Relaxed structures from a DFT study of a Si vacancy near the interface of pseudomorphic Si0.75Ge0.25 on Si(001)

They can include metastable forms and reference structures, such as a clean host or a free molecule. Learned potentials proposed many of the starting structures, and made any amorphous part.

A periodic cell (Ge30Si209, charge +1, net moment 1 μB), relaxed in r2SCAN:
239
Lattice="12.174 0 0 0 12.174 0 0 0 32.9198" pbc="T T T"
Si 7.917 0.6 0.689
Si 11.566 1.855 0.693
Si 3.041 3.033 0.713
Si 6.682 4.288 0.693
Ge 10.346 5.476 0.716
Si 1.831 6.684 0.711
Si 5.471 7.926 0.709
Ge 9.123 9.135 0.714
Ge 0.631 10.309 0.691
Si 4.272 11.565 0.717
Ge 0.016 0.026 2.086
Si 3.663 1.216 2.083
Ge 7.313 2.445 2.085
Si 10.971 3.634 2.107
Si 2.41 4.851 2.065
Si 6.108 6.11 2.059
Si 9.753 7.311 2.122
Si 1.232 8.481 2.109
Si 4.859 9.74 2.09
Si 8.475 10.979 2.088
Ge 4.252 5.496 3.443
Si 7.915 6.71 3.441
Si 1.867 0.609 3.468
Si 5.475 1.797 3.464
Si 9.167 3.028 3.479
Si 0.607 4.274 3.462
Si 11.584 7.896 3.478
Si 3.042 9.135 3.468
Si 6.675 10.353 3.463
Ge 10.311 11.568 3.494
Si 6.095 0.003 4.843
Si 3.615 7.32 4.844
Si 7.3 8.519 4.795
Si 10.976 9.714 4.83
Si 2.467 10.974 4.827
Si 9.727 1.241 4.894
Ge 1.214 2.432 4.869
Ge 4.873 3.625 4.878
Ge 8.535 4.877 4.854
Si 0.009 6.079 4.857
Si 7.899 0.635 6.227
Si 1.825 6.686 6.228
Ge 5.485 7.884 6.207
Ge 9.142 9.084 6.207
Ge 0.619 10.371 6.227
Si 4.265 11.613 6.199
Si 11.543 1.82 6.272
Si 3.034 3.046 6.284
Si 6.714 4.247 6.265
Si 10.387 5.464 6.251
Si 3.659 1.219 7.62
Si 7.312 2.431 7.623
Si 10.96 3.647 7.633
Si 2.433 4.877 7.619
Si 6.086 6.051 7.622
Si 9.733 7.25 7.617
Si 1.21 8.506 7.586
Ge 4.888 9.789 7.599
Ge 8.549 10.974 7.627
Si 0 0.028 7.657
Si 1.843 0.624 8.999
Si 5.485 1.835 8.976
Si 9.136 3.023 9.001
Si 0.617 4.263 8.997
Si 4.266 5.443 8.983
Si 7.914 6.649 8.971
Ge 11.562 7.918 9.011
Ge 3.008 9.161 8.995
Si 6.712 10.356 9.006
Si 10.381 11.573 9.049
Si 8.5 4.847 10.345
Ge 6.118 0.019 10.395
Si 9.73 1.218 10.392
Si 1.248 2.456 10.357
Si 4.878 3.632 10.358
Si 0.027 6.065 10.381
Ge 3.658 7.281 10.383
Ge 7.324 8.498 10.371
Si 10.961 9.752 10.433
Si 2.384 10.989 10.396
Si 3.069 3.043 11.75
Si 6.686 4.262 11.736
Ge 10.327 5.509 11.744
Si 7.94 0.643 11.813
Ge 11.609 1.791 11.762
Si 1.834 6.662 11.787
Si 5.487 7.869 11.783
Si 9.126 9.16 11.792
Si 0.624 10.32 11.796
Ge 4.228 11.572 11.796
Si 7.32 2.495 13.14
Si 2.535 4.869 13.107
Si 6.003 6.033 13.111
Si 9.65 7.321 13.144
Si 1.247 8.48 13.145
Si 3.625 1.257 13.168
Ge 11.007 3.673 13.176
Ge 4.871 9.681 13.201
Si 8.518 10.979 13.164
Si 0.023 12.121 13.176
Si 1.862 0.504 14.528
Si 9.115 3.105 14.544
Si 0.755 4.255 14.526
Si 7.806 6.703 14.519
Ge 11.534 7.91 14.514
Si 10.352 11.555 14.523
Ge 5.411 2.069 14.558
Si 3.087 8.87 14.582
Si 6.697 10.424 14.556
Si 6.042 0.101 15.909
Ge 9.716 1.234 15.903
Ge 1.255 2.379 15.92
Si 4.721 4.088 15.912
Si 8.488 4.917 15.906
Ge 0.034 6.046 15.933
Si 3.775 6.926 15.931
Si 7.28 8.557 15.9
Si 10.943 9.756 15.917
Si 2.473 10.814 15.889
Si 7.865 0.622 17.29
Si 11.559 1.829 17.304
Si 3.072 3.105 17.297
Si 6.656 4.333 17.269
Si 10.321 5.467 17.286
Si 1.885 6.659 17.318
Si 5.483 7.883 17.271
Si 9.119 9.13 17.267
Si 0.616 10.334 17.262
Si 4.249 11.558 17.253
Si 3.664 1.227 18.618
Si 7.263 2.464 18.619
Si 9.741 7.31 18.636
Si 1.237 8.521 18.632
Si 4.859 9.733 18.62
Si 8.503 10.958 18.629
Si 0.004 12.166 18.632
Si 10.937 3.653 18.653
Si 2.408 4.856 18.711
Si 6.112 6.117 18.688
Si 1.827 0.626 19.984
Si 5.47 1.83 20.002
Si 9.101 3.051 19.994
Si 0.575 4.259 20.039
Si 4.266 5.485 20.023
Si 7.939 6.71 20.033
Si 11.576 7.909 19.99
Si 3.047 9.139 20.001
Si 6.688 10.336 19.992
Si 10.341 11.563 19.985
Si 9.725 1.216 21.348
Si 1.205 2.429 21.373
Si 4.866 3.653 21.374
Si 8.523 4.87 21.377
Si 12.162 6.097 21.38
Si 3.651 7.315 21.372
Si 7.306 8.533 21.377
Si 10.956 9.741 21.351
Si 2.437 10.973 21.353
Si 6.083 12.17 21.354
Si 7.91 0.603 22.718
Si 11.549 1.823 22.723
Si 3.035 3.047 22.727
Si 6.694 4.26 22.732
Si 10.344 5.481 22.74
Si 1.823 6.704 22.729
Si 5.478 7.918 22.732
Si 9.137 9.137 22.728
Si 0.607 10.358 22.713
Si 4.259 11.571 22.721
Si 12.165 0.001 24.085
Si 3.648 1.221 24.086
Si 7.304 2.43 24.085
Si 10.955 3.651 24.091
Si 2.43 4.875 24.088
Si 6.084 6.089 24.09
Si 9.733 7.309 24.093
Si 1.213 8.534 24.084
Si 4.867 9.746 24.087
Si 8.523 10.961 24.09
Si 1.821 0.613 25.444
Si 5.477 1.826 25.446
Si 9.128 3.041 25.448
Si 0.607 4.263 25.45
Si 4.258 5.48 25.447
Si 11.563 7.919 25.448
Si 3.04 9.138 25.445
Si 6.694 10.351 25.448
Si 7.91 6.698 25.452
Si 10.346 11.568 25.454
Si 6.084 0.002 26.809
Si 9.738 1.221 26.816
Si 1.217 2.439 26.811
Si 4.868 3.653 26.806
Si 8.517 4.867 26.809
Si 12.171 6.091 26.809
Si 3.648 7.309 26.803
Si 7.302 8.524 26.81
Si 10.954 9.742 26.813
Si 2.431 10.963 26.807
Si 7.909 0.61 28.172
Si 11.567 1.832 28.174
Si 3.046 3.046 28.169
Si 6.691 4.259 28.171
Si 10.344 5.476 28.168
Si 1.826 6.7 28.167
Si 5.476 7.913 28.164
Si 9.128 9.133 28.172
Si 0.61 10.351 28.169
Si 4.257 11.569 28.171
Si 0.005 0.004 29.531
Si 3.652 1.223 29.535
Si 7.298 2.434 29.535
Si 10.956 3.657 29.539
Si 2.437 4.875 29.528
Si 6.078 6.086 29.528
Si 9.732 7.302 29.527
Si 1.22 8.527 29.53
Si 4.87 9.738 29.524
Si 8.52 10.961 29.534
Si 1.829 0.611 30.896
Si 5.475 1.829 30.903
Si 9.125 3.042 30.894
Si 0.617 4.266 30.892
Si 4.257 5.481 30.899
Si 7.902 6.697 30.885
Si 11.564 7.908 30.879
Si 3.054 9.126 30.89
Si 6.691 10.35 30.89
Si 10.352 11.574 30.887
Si 8.496 4.869 32.241
Si 0.02 6.098 32.248
Si 7.276 8.516 32.244
Si 10.954 9.736 32.223
Si 2.474 10.962 32.242
Si 9.743 1.22 32.261
Si 1.222 2.44 32.256
Si 4.858 3.655 32.266
Si 3.65 7.305 32.268
Si 6.087 12.172 32.26

A periodic cell (Ge30Si209, charge +1, net moment 1 μB), relaxed in r2SCAN:
239
Lattice="12.174 0 0 0 12.174 0 0 0 32.9198" pbc="T T T"
Si 7.914 0.599 0.688
Si 11.563 1.853 0.692
Si 3.039 3.031 0.713
Si 6.681 4.287 0.692
Ge 10.344 5.474 0.716
Si 1.829 6.682 0.711
Si 5.468 7.924 0.708
Ge 9.121 9.133 0.713
Ge 0.629 10.307 0.69
Si 4.269 11.564 0.716
Ge 0.013 0.025 2.085
Si 3.659 1.214 2.083
Ge 7.31 2.443 2.085
Si 10.968 3.632 2.108
Si 2.407 4.849 2.065
Si 6.105 6.109 2.06
Si 9.75 7.309 2.121
Si 1.228 8.479 2.108
Si 4.856 9.738 2.089
Si 8.471 10.978 2.086
Ge 4.25 5.495 3.444
Si 7.913 6.709 3.441
Si 1.863 0.607 3.467
Si 5.473 1.796 3.463
Si 9.165 3.026 3.48
Si 0.604 4.272 3.463
Si 11.58 7.894 3.478
Si 3.038 9.133 3.467
Si 6.672 10.351 3.462
Ge 10.308 11.566 3.491
Si 6.091 0.001 4.841
Si 3.611 7.319 4.845
Si 7.297 8.518 4.796
Si 10.97 9.713 4.829
Si 2.461 10.971 4.826
Si 9.723 1.237 4.895
Ge 1.208 2.43 4.871
Ge 4.87 3.623 4.88
Ge 8.532 4.875 4.855
Si 0.005 6.077 4.858
Si 7.896 0.629 6.227
Si 1.821 6.685 6.229
Ge 5.482 7.882 6.207
Ge 9.138 9.082 6.21
Ge 0.612 10.372 6.226
Si 4.261 11.611 6.194
Si 11.536 1.818 6.276
Si 3.03 3.044 6.284
Si 6.711 4.244 6.265
Si 10.383 5.462 6.254
Si 3.652 1.214 7.617
Si 7.31 2.426 7.622
Si 10.953 3.646 7.638
Si 2.427 4.876 7.621
Si 6.082 6.048 7.623
Si 9.731 7.249 7.62
Si 1.202 8.507 7.584
Ge 4.885 9.79 7.596
Ge 8.543 10.97 7.634
Si 12.168 0.026 7.661
Si 1.837 0.626 9.001
Si 5.482 1.824 8.966
Si 9.127 3.022 9.007
Si 0.61 4.263 8.998
Si 4.262 5.441 8.982
Si 7.91 6.645 8.973
Ge 11.56 7.915 9.016
Ge 3.001 9.169 8.987
Si 6.705 10.349 9.012
Si 10.377 11.571 9.056
Si 4.875 3.618 10.345
Ge 6.113 0.015 10.397
Si 9.728 1.219 10.399
Si 1.249 2.459 10.359
Si 8.491 4.846 10.354
Si 0.026 6.064 10.387
Ge 3.645 7.29 10.368
Ge 7.314 8.488 10.378
Si 10.955 9.747 10.44
Si 2.378 10.99 10.399
Si 3.068 3.055 11.743
Si 6.666 4.262 11.734
Ge 10.322 5.506 11.747
Si 7.935 0.643 11.815
Ge 11.611 1.796 11.764
Si 1.837 6.652 11.783
Si 5.468 7.856 11.781
Si 9.117 9.153 11.798
Si 0.621 10.316 11.801
Ge 4.223 11.574 11.8
Si 7.325 2.503 13.14
Si 2.702 4.926 13.114
Si 5.856 5.984 13.118
Si 9.609 7.304 13.149
Si 1.238 8.466 13.143
Si 3.628 1.27 13.166
Ge 11.05 3.688 13.186
Ge 4.858 9.673 13.199
Si 8.511 10.977 13.165
Si 0.024 12.122 13.176
Si 1.868 0.507 14.526
Si 9.134 3.114 14.535
Si 0.837 4.285 14.498
Si 7.728 6.677 14.503
Ge 11.513 7.899 14.51
Si 10.351 11.554 14.521
Ge 5.414 2.083 14.564
Si 3.08 8.856 14.589
Si 6.687 10.42 14.556
Si 6.039 0.103 15.906
Ge 9.719 1.238 15.897
Ge 1.269 2.395 15.906
Si 4.729 4.1 15.942
Si 8.48 4.918 15.898
Ge 0.05 6.041 15.921
Si 7.268 8.546 15.894
Si 10.94 9.753 15.912
Si 2.473 10.811 15.886
Si 3.784 6.916 15.952
Si 7.867 0.622 17.285
Si 11.567 1.838 17.291
Si 3.076 3.101 17.307
Si 6.666 4.327 17.283
Si 10.324 5.468 17.269
Si 1.883 6.665 17.325
Si 5.482 7.887 17.284
Si 9.114 9.124 17.257
Si 0.615 10.334 17.257
Si 4.249 11.558 17.253
Si 3.665 1.224 18.622
Si 7.269 2.458 18.625
Si 10.936 3.656 18.644
Si 9.745 7.308 18.628
Si 1.236 8.526 18.635
Si 4.86 9.738 18.626
Si 8.502 10.955 18.621
Si 0.006 12.171 18.622
Si 2.407 4.857 18.713
Si 6.118 6.117 18.694
Si 1.825 0.625 19.983
Si 5.473 1.827 20.005
Si 9.107 3.049 19.993
Si 0.571 4.259 20.037
Si 4.267 5.485 20.023
Si 7.945 6.711 20.033
Si 11.575 7.911 19.988
Si 3.047 9.142 20.003
Si 6.691 10.339 19.993
Si 10.342 11.564 19.976
Si 9.727 1.214 21.345
Si 10.955 9.744 21.347
Si 1.203 2.429 21.37
Si 4.866 3.652 21.373
Si 8.525 4.869 21.376
Si 12.16 6.098 21.378
Si 3.651 7.315 21.372
Si 7.309 8.534 21.375
Si 2.435 10.974 21.355
Si 6.085 12.17 21.357
Si 7.912 0.604 22.718
Si 11.55 1.821 22.722
Si 3.035 3.046 22.725
Si 6.695 4.26 22.73
Si 10.344 5.481 22.741
Si 1.822 6.704 22.728
Si 5.48 7.919 22.729
Si 9.138 9.14 22.727
Si 0.605 10.357 22.712
Si 4.26 11.571 22.721
Si 12.164 0 24.085
Si 3.648 1.222 24.085
Si 7.304 2.431 24.084
Si 10.955 3.65 24.09
Si 2.429 4.874 24.086
Si 6.084 6.089 24.088
Si 9.733 7.311 24.092
Si 1.211 8.533 24.082
Si 4.867 9.746 24.086
Si 8.523 10.962 24.09
Si 1.821 0.612 25.444
Si 5.477 1.826 25.444
Si 9.128 3.041 25.448
Si 0.607 4.262 25.449
Si 4.257 5.48 25.445
Si 11.563 7.919 25.448
Si 3.04 9.137 25.444
Si 6.694 10.351 25.447
Si 7.909 6.698 25.451
Si 10.346 11.568 25.455
Si 6.082 0.002 26.809
Si 9.737 1.221 26.816
Si 1.216 2.438 26.81
Si 4.867 3.653 26.805
Si 8.516 4.868 26.808
Si 12.169 6.09 26.809
Si 3.647 7.309 26.802
Si 7.301 8.524 26.809
Si 10.953 9.741 26.813
Si 2.43 10.962 26.806
Si 7.907 0.61 28.171
Si 11.566 1.831 28.174
Si 3.045 3.045 28.169
Si 6.69 4.259 28.169
Si 10.343 5.476 28.168
Si 1.825 6.699 28.166
Si 5.474 7.912 28.163
Si 9.127 9.133 28.172
Si 0.609 10.35 28.169
Si 4.256 11.568 28.17
Si 0.003 0.003 29.53
Si 3.651 1.222 29.534
Si 7.296 2.434 29.534
Si 10.954 3.656 29.538
Si 2.435 4.874 29.527
Si 6.076 6.086 29.527
Si 9.73 7.301 29.527
Si 1.219 8.525 29.529
Si 4.868 9.737 29.523
Si 8.518 10.961 29.534
Si 1.828 0.61 30.895
Si 5.473 1.828 30.903
Si 9.123 3.041 30.893
Si 0.616 4.265 30.892
Si 4.255 5.48 30.898
Si 7.901 6.696 30.884
Si 11.562 7.907 30.878
Si 3.052 9.125 30.89
Si 6.689 10.349 30.889
Si 10.35 11.573 30.887
Si 8.494 4.868 32.24
Si 0.017 6.097 32.247
Si 7.273 8.515 32.243
Si 10.951 9.735 32.222
Si 2.471 10.96 32.242
Si 9.741 1.219 32.26
Si 1.219 2.439 32.256
Si 4.856 3.655 32.266
Si 3.648 7.304 32.268
Si 6.084 12.172 32.259

A periodic cell (Ge30Si209, charge +2), relaxed in r2SCAN:
239
Lattice="12.174 0 0 0 12.174 0 0 0 32.9198" pbc="T T T"
Si 7.914 0.598 0.69
Si 11.563 1.852 0.695
Si 3.038 3.031 0.715
Si 6.68 4.286 0.694
Ge 10.344 5.473 0.718
Si 1.829 6.683 0.712
Si 5.469 7.924 0.71
Ge 9.121 9.133 0.715
Ge 0.629 10.307 0.693
Si 4.269 11.564 0.718
Ge 0.012 0.024 2.088
Si 3.657 1.213 2.084
Ge 7.308 2.442 2.086
Si 10.966 3.63 2.11
Si 2.406 4.849 2.066
Si 6.105 6.108 2.06
Si 9.751 7.31 2.123
Si 1.229 8.479 2.11
Si 4.857 9.738 2.091
Si 8.472 10.977 2.089
Ge 4.249 5.494 3.442
Si 7.913 6.708 3.442
Si 1.861 0.607 3.47
Si 5.47 1.794 3.464
Si 9.162 3.023 3.482
Si 0.602 4.272 3.464
Si 11.582 7.894 3.48
Si 3.039 9.133 3.469
Si 6.672 10.351 3.465
Ge 10.308 11.566 3.497
Si 6.088 0 4.844
Si 3.611 7.317 4.844
Si 7.296 8.515 4.796
Si 10.973 9.712 4.833
Si 2.463 10.971 4.828
Si 9.719 1.236 4.9
Ge 1.208 2.431 4.871
Ge 4.868 3.623 4.878
Ge 8.53 4.874 4.856
Si 0.004 6.076 4.859
Si 7.888 0.631 6.233
Si 1.821 6.682 6.229
Ge 5.481 7.88 6.207
Ge 9.138 9.078 6.212
Ge 0.617 10.369 6.231
Si 4.259 11.611 6.202
Si 11.536 1.82 6.276
Si 3.029 3.044 6.284
Si 6.709 4.245 6.264
Si 10.382 5.46 6.256
Si 3.654 1.219 7.622
Si 7.305 2.433 7.625
Si 10.954 3.648 7.642
Si 2.429 4.875 7.621
Si 6.079 6.048 7.622
Si 9.729 7.244 7.624
Si 1.205 8.5 7.586
Ge 4.88 9.783 7.599
Ge 8.539 10.965 7.63
Si 12.17 0.028 7.656
Si 1.839 0.626 9.001
Si 5.479 1.839 8.978
Si 9.126 3.023 9.007
Si 0.616 4.262 9.004
Si 4.261 5.442 8.985
Si 7.902 6.644 8.98
Ge 11.56 7.912 9.017
Ge 3.002 9.154 8.997
Si 6.698 10.348 9.014
Si 10.375 11.57 9.042
Ge 6.115 0.021 10.389
Si 9.73 1.213 10.383
Si 1.246 2.457 10.365
Si 4.869 3.635 10.367
Si 8.493 4.849 10.359
Si 0.029 6.062 10.392
Ge 3.649 7.273 10.389
Ge 7.317 8.488 10.386
Si 10.952 9.752 10.425
Si 2.374 10.984 10.389
Ge 10.324 5.507 11.748
Si 7.946 0.631 11.8
Ge 11.603 1.791 11.757
Si 3.068 3.049 11.766
Si 6.67 4.247 11.758
Si 1.833 6.665 11.809
Si 5.46 7.868 11.808
Si 9.123 9.159 11.794
Si 0.608 10.329 11.786
Ge 4.221 11.576 11.777
Si 7.334 2.47 13.136
Si 2.503 4.86 13.137
Si 6.074 6.054 13.132
Si 9.665 7.326 13.139
Si 1.23 8.5 13.138
Si 3.617 1.244 13.16
Ge 10.994 3.665 13.173
Ge 4.868 9.707 13.196
Si 8.522 10.978 13.163
Si 0.014 12.125 13.172
Si 1.846 0.53 14.523
Ge 5.443 1.967 14.534
Si 9.115 3.094 14.545
Si 0.721 4.257 14.535
Si 7.845 6.707 14.546
Ge 11.534 7.923 14.521
Si 10.352 11.556 14.524
Si 3.051 8.974 14.564
Si 6.709 10.404 14.552
Si 6.062 0.052 15.92
Ge 9.719 1.23 15.907
Ge 1.239 2.388 15.921
Si 4.794 3.909 15.88
Si 8.509 4.904 15.912
Ge 0.024 6.057 15.932
Si 3.724 7.119 15.915
Si 7.299 8.559 15.908
Si 10.943 9.765 15.922
Si 2.452 10.873 15.9
Si 7.873 0.619 17.295
Si 11.556 1.829 17.312
Si 3.071 3.1 17.276
Si 6.669 4.327 17.258
Si 10.326 5.47 17.298
Si 1.88 6.669 17.301
Si 5.492 7.897 17.264
Si 9.127 9.137 17.277
Si 0.611 10.343 17.268
Si 4.251 11.562 17.257
Si 3.67 1.231 18.619
Si 7.271 2.461 18.622
Si 9.741 7.313 18.642
Si 1.236 8.53 18.633
Si 4.859 9.74 18.627
Si 8.509 10.96 18.641
Si 0.002 12.171 18.642
Si 10.944 3.656 18.659
Si 2.428 4.865 18.687
Si 6.102 6.113 18.671
Si 1.83 0.629 19.984
Si 5.474 1.837 20.002
Si 9.107 3.055 19.998
Si 0.592 4.263 20.026
Si 4.268 5.488 20.019
Si 7.929 6.709 20.024
Si 11.577 7.91 19.992
Si 3.048 9.136 20.001
Si 6.691 10.341 19.996
Si 10.344 11.566 19.997
Si 6.083 0.001 21.356
Si 9.726 1.22 21.354
Si 1.211 2.436 21.37
Si 4.868 3.658 21.375
Si 8.521 4.874 21.375
Si 12.169 6.097 21.375
Si 3.653 7.314 21.373
Si 7.304 8.531 21.376
Si 10.959 9.743 21.356
Si 2.44 10.975 21.354
Si 7.91 0.606 22.721
Si 11.554 1.829 22.722
Si 3.039 3.049 22.729
Si 6.695 4.263 22.733
Si 10.347 5.482 22.734
Si 1.825 6.705 22.73
Si 5.479 7.919 22.733
Si 9.137 9.136 22.728
Si 0.61 10.359 22.715
Si 4.261 11.573 22.723
Si 12.166 0.005 24.085
Si 3.648 1.224 24.088
Si 7.302 2.433 24.087
Si 10.955 3.655 24.09
Si 2.431 4.877 24.09
Si 6.085 6.091 24.092
Si 9.736 7.309 24.091
Si 1.216 8.535 24.085
Si 4.868 9.748 24.088
Si 8.522 10.961 24.09
Si 1.822 0.614 25.446
Si 5.477 1.827 25.448
Si 9.129 3.041 25.449
Si 4.259 5.481 25.449
Si 11.565 7.92 25.448
Si 3.042 9.139 25.448
Si 6.695 10.351 25.45
Si 0.608 4.265 25.451
Si 7.912 6.698 25.452
Si 10.347 11.569 25.453
Si 6.083 0.002 26.812
Si 9.737 1.222 26.816
Si 1.216 2.44 26.812
Si 4.867 3.654 26.808
Si 8.517 4.868 26.81
Si 12.171 6.093 26.81
Si 3.648 7.31 26.806
Si 7.303 8.525 26.811
Si 10.954 9.743 26.813
Si 2.431 10.964 26.809
Si 7.908 0.61 28.173
Si 11.567 1.831 28.175
Si 3.045 3.046 28.171
Si 6.691 4.259 28.172
Si 10.344 5.476 28.169
Si 1.826 6.7 28.169
Si 5.477 7.912 28.166
Si 9.128 9.134 28.173
Si 0.61 10.351 28.171
Si 4.257 11.569 28.173
Si 0.003 0.004 29.532
Si 3.651 1.223 29.536
Si 7.297 2.434 29.537
Si 10.955 3.656 29.54
Si 2.435 4.875 29.53
Si 6.077 6.086 29.53
Si 9.731 7.302 29.528
Si 1.219 8.526 29.532
Si 4.869 9.737 29.525
Si 8.518 10.961 29.535
Si 1.828 0.61 30.897
Si 5.473 1.828 30.905
Si 9.124 3.041 30.895
Si 0.616 4.264 30.894
Si 4.256 5.48 30.901
Si 7.902 6.696 30.886
Si 11.563 7.907 30.881
Si 3.053 9.125 30.892
Si 6.69 10.35 30.891
Si 10.35 11.573 30.888
Si 8.494 4.867 32.243
Si 0.017 6.096 32.249
Si 7.273 8.516 32.245
Si 10.951 9.736 32.224
Si 2.471 10.96 32.243
Si 9.741 1.219 32.262
Si 1.218 2.438 32.258
Si 4.855 3.654 32.267
Si 3.648 7.304 32.269
Si 6.084 12.172 32.261

A periodic cell (Ge30Si209, charge +2), relaxed in HSE06:
239
Lattice="12.174 0 0 0 12.174 0 0 0 32.9198" pbc="T T T"
Si 7.915 0.598 0.683
Si 11.564 1.854 0.688
Si 3.038 3.029 0.708
Si 6.679 4.287 0.685
Ge 10.344 5.473 0.712
Si 1.83 6.682 0.706
Si 5.469 7.926 0.703
Ge 9.121 9.134 0.71
Ge 0.63 10.305 0.686
Si 4.271 11.564 0.713
Ge 0.013 0.024 2.082
Si 3.659 1.213 2.077
Ge 7.31 2.442 2.079
Si 10.969 3.629 2.104
Si 2.405 4.847 2.057
Si 6.107 6.109 2.05
Si 9.753 7.31 2.118
Si 1.232 8.476 2.106
Si 4.857 9.737 2.085
Si 8.47 10.978 2.084
Ge 4.249 5.495 3.433
Si 7.913 6.709 3.433
Si 1.864 0.608 3.464
Si 5.47 1.793 3.458
Si 9.164 3.024 3.477
Si 0.602 4.274 3.457
Si 11.583 7.893 3.476
Si 3.04 9.135 3.462
Si 6.671 10.352 3.459
Ge 10.306 11.568 3.494
Si 6.089 0.001 4.838
Ge 8.534 4.876 4.849
Si 3.61 7.317 4.836
Si 7.298 8.514 4.786
Si 10.976 9.71 4.827
Si 2.468 10.973 4.821
Si 9.719 1.239 4.898
Ge 1.208 2.433 4.867
Ge 4.869 3.623 4.872
Si 0.005 6.075 4.854
Si 7.886 0.635 6.227
Si 1.822 6.682 6.221
Ge 5.481 7.88 6.198
Ge 9.139 9.075 6.203
Ge 0.621 10.372 6.224
Si 4.261 11.617 6.196
Si 11.534 1.823 6.274
Si 3.03 3.046 6.281
Si 6.71 4.246 6.259
Si 10.385 5.46 6.251
Si 3.656 1.223 7.617
Si 7.306 2.436 7.62
Si 10.956 3.65 7.641
Si 2.429 4.876 7.616
Si 6.081 6.047 7.616
Si 9.729 7.24 7.621
Si 1.207 8.498 7.578
Ge 4.883 9.785 7.591
Ge 8.543 10.966 7.62
Si -0.001 0.032 7.652
Si 1.842 0.63 8.996
Si 5.48 1.844 8.974
Si 9.125 3.023 9.002
Si 0.619 4.265 8.999
Si 4.262 5.44 8.977
Si 7.9 6.64 8.973
Ge 11.561 7.916 9.01
Ge 3.002 9.155 8.991
Si 6.702 10.351 9.007
Si 10.378 11.572 9.032
Ge 6.121 0.026 10.382
Si 9.733 1.211 10.374
Si 1.247 2.46 10.362
Si 4.869 3.641 10.364
Si 8.494 4.849 10.353
Si 0.028 6.062 10.387
Ge 3.654 7.269 10.384
Ge 7.326 8.489 10.38
Si 10.951 9.757 10.418
Si 2.371 10.986 10.38
Ge 10.324 5.509 11.744
Si 7.955 0.628 11.794
Ge 11.603 1.786 11.752
Si 3.076 3.04 11.766
Si 6.676 4.232 11.756
Si 1.829 6.689 11.804
Si 5.459 7.882 11.805
Si 9.127 9.165 11.791
Si 0.605 10.337 11.777
Ge 4.221 11.578 11.762
Si 7.345 2.459 13.135
Si 2.385 4.832 13.102
Si 6.181 6.091 13.095
Si 9.677 7.335 13.134
Si 1.221 8.516 13.134
Si 3.612 1.233 13.159
Ge 10.979 3.658 13.166
Ge 4.875 9.722 13.196
Si 8.528 10.979 13.162
Si 0.012 12.123 13.172
Si 1.839 0.532 14.523
Ge 5.458 1.92 14.518
Ge 11.535 7.934 14.525
Si 3.037 9.018 14.546
Si 10.353 11.555 14.526
Si 9.112 3.087 14.553
Si 0.679 4.244 14.567
Si 7.886 6.716 14.573
Si 6.72 10.399 14.555
Si 6.07 0.031 15.933
Ge 9.718 1.223 15.916
Ge 1.234 2.376 15.934
Si 4.83 3.805 15.904
Si 8.518 4.895 15.922
Ge 0.01 6.066 15.943
Si 3.687 7.21 15.931
Si 7.308 8.564 15.915
Si 10.941 9.771 15.931
Si 2.445 10.888 15.911
Si 7.874 0.612 17.307
Si 11.551 1.823 17.328
Si 3.065 3.091 17.286
Si 6.679 4.324 17.267
Si 10.322 5.467 17.316
Si 1.871 6.661 17.309
Si 5.502 7.894 17.264
Si 9.131 9.139 17.291
Si 0.609 10.345 17.277
Si 4.25 11.557 17.264
Si 3.672 1.224 18.629
Si 7.273 2.453 18.633
Si 1.236 8.53 18.639
Si 4.856 9.735 18.632
Si 10.945 3.652 18.671
Si 2.435 4.861 18.694
Si 6.097 6.107 18.674
Si 9.738 7.312 18.653
Si 8.51 10.957 18.654
Si 0.001 12.166 18.656
Si 1.83 0.626 19.994
Si 5.474 1.834 20.011
Si 9.107 3.052 20.007
Si 0.595 4.261 20.032
Si 4.269 5.484 20.027
Si 7.924 6.707 20.028
Si 11.577 7.907 19.999
Si 3.048 9.132 20.008
Si 6.69 10.335 20.003
Si 10.343 11.562 20.009
Si 9.726 1.217 21.362
Si 1.214 2.434 21.376
Si 4.869 3.654 21.381
Si 8.519 4.872 21.379
Si 12.172 6.094 21.38
Si 3.653 7.311 21.38
Si 7.302 8.527 21.381
Si 10.961 9.738 21.363
Si 2.442 10.971 21.359
Si 6.082 12.17 21.361
Si 7.91 0.602 22.726
Si 11.555 1.827 22.726
Si 3.039 3.047 22.734
Si 6.695 4.26 22.738
Si 10.347 5.48 22.736
Si 1.825 6.702 22.735
Si 5.478 7.916 22.738
Si 9.136 9.131 22.731
Si 0.611 10.356 22.72
Si 4.261 11.57 22.728
Si 12.168 0.003 24.086
Si 3.65 1.22 24.09
Si 7.303 2.429 24.089
Si 10.956 3.652 24.092
Si 2.432 4.874 24.093
Si 6.085 6.087 24.096
Si 9.737 7.305 24.094
Si 1.217 8.532 24.088
Si 4.869 9.744 24.091
Si 8.524 10.957 24.092
Si 1.822 0.613 25.447
Si 5.477 1.824 25.449
Si 9.129 3.039 25.449
Si 11.565 7.918 25.449
Si 3.042 9.137 25.449
Si 0.607 4.263 25.452
Si 4.259 5.479 25.451
Si 7.913 6.695 25.453
Si 6.696 10.348 25.45
Si 10.348 11.567 25.453
Si 6.085 -0.001 26.81
Si 9.739 1.219 26.815
Si 1.217 2.438 26.811
Si 4.869 3.651 26.808
Si 8.518 4.864 26.81
Si 12.172 6.09 26.81
Si 3.65 7.308 26.806
Si 7.305 8.521 26.81
Si 10.955 9.741 26.812
Si 2.432 10.962 26.808
Si 7.909 0.609 28.17
Si 11.567 1.83 28.173
Si 3.045 3.045 28.169
Si 6.692 4.257 28.17
Si 10.345 5.474 28.167
Si 1.826 6.699 28.167
Si 5.477 7.91 28.163
Si 9.129 9.133 28.171
Si 0.61 10.35 28.168
Si 4.258 11.567 28.17
Si 0.005 0.002 29.527
Si 3.652 1.221 29.533
Si 7.298 2.431 29.533
Si 10.956 3.654 29.537
Si 2.437 4.873 29.526
Si 6.077 6.084 29.526
Si 9.732 7.3 29.523
Si 1.22 8.525 29.528
Si 4.871 9.735 29.521
Si 8.52 10.96 29.531
Si 1.829 0.609 30.892
Si 5.474 1.827 30.9
Si 9.124 3.039 30.89
Si 0.617 4.264 30.889
Si 4.256 5.479 30.896
Si 7.901 6.696 30.88
Si 11.563 7.906 30.874
Si 3.054 9.124 30.886
Si 6.69 10.349 30.886
Si 10.351 11.573 30.883
Si 8.494 4.866 32.235
Si 0.02 6.096 32.242
Si 7.273 8.514 32.238
Si 10.953 9.734 32.215
Si 2.475 10.959 32.237
Si 9.743 1.218 32.256
Si 1.22 2.437 32.251
Si 4.856 3.653 32.261
Si 3.649 7.303 32.264
Si 6.086 12.17 32.256
